Relaxed structures: P3121 Te(10-10) on P21/m PbTi3O7(100)

3 cells of Te(10-10) on 2 of PbTi3O7(100), with [1-21-3] along [010]; the film is strained by +4.3% and −1.9% in the plane and −2.5% along its normal. The learned potential PET-MAD placed the film on the substrate, for up to three pairs of terminations. DFT then relaxed up to 6 Å on each side of the interface, with the rest of the substrate held and the rest of the film rigid, and the same atoms of each slab alone.

The strained slab of P3121 Te(10-10) alone (Te54), relaxed in r2SCAN+rVV10:
54
Lattice="7.6159 0 0 0 10.7219 0 0 0 34.56" pbc="T T F"
Te 1.332 2.141 6.92
Te 3.871 5.715 6.92
Te 6.409 9.289 6.92
Te 6.275 1.949 7.837
Te 1.198 5.524 7.837
Te 3.736 9.097 7.837
Te 3.078 1.04 8.817
Te 5.616 4.614 8.817
Te 0.539 8.188 8.817
Te 0.101 0.472 10.653
Te 2.64 4.046 10.654
Te 5.178 7.619 10.653
Te 5.011 0.268 11.624
Te 7.549 3.842 11.624
Te 2.472 7.416 11.624
Te 4.316 2.858 12.615
Te 6.854 6.432 12.615
Te 1.777 10.006 12.615
Te 1.349 2.262 14.401
Te 3.887 5.836 14.401
Te 6.426 9.41 14.401
Te 6.28 2.055 15.396
Te 1.203 5.629 15.396
Te 3.741 9.203 15.396
Te 3.046 1.071 16.387
Te 5.585 4.645 16.387
Te 0.508 8.219 16.387
Te 0.079 0.475 18.172
Te 2.618 4.049 18.172
Te 5.157 7.623 18.172
Te 5.011 0.268 19.167
Te 7.549 3.842 19.167
Te 2.472 7.416 19.167
Te 4.316 2.858 20.158
Te 6.854 6.432 20.158
Te 1.777 10.006 20.158
Te 1.349 2.262 21.944
Te 3.887 5.836 21.944
Te 6.426 9.41 21.944
Te 6.28 2.055 22.939
Te 1.203 5.629 22.939
Te 3.741 9.203 22.939
Te 3.032 1.077 23.909
Te 5.57 4.651 23.909
Te 0.493 8.225 23.909
Te 0.032 0.513 25.782
Te 2.571 4.087 25.782
Te 5.11 7.661 25.782
Te 4.98 0.32 26.855
Te 7.518 3.894 26.855
Te 2.441 7.468 26.855
Te 4.247 2.869 27.721
Te 6.785 6.444 27.721
Te 1.708 10.017 27.721
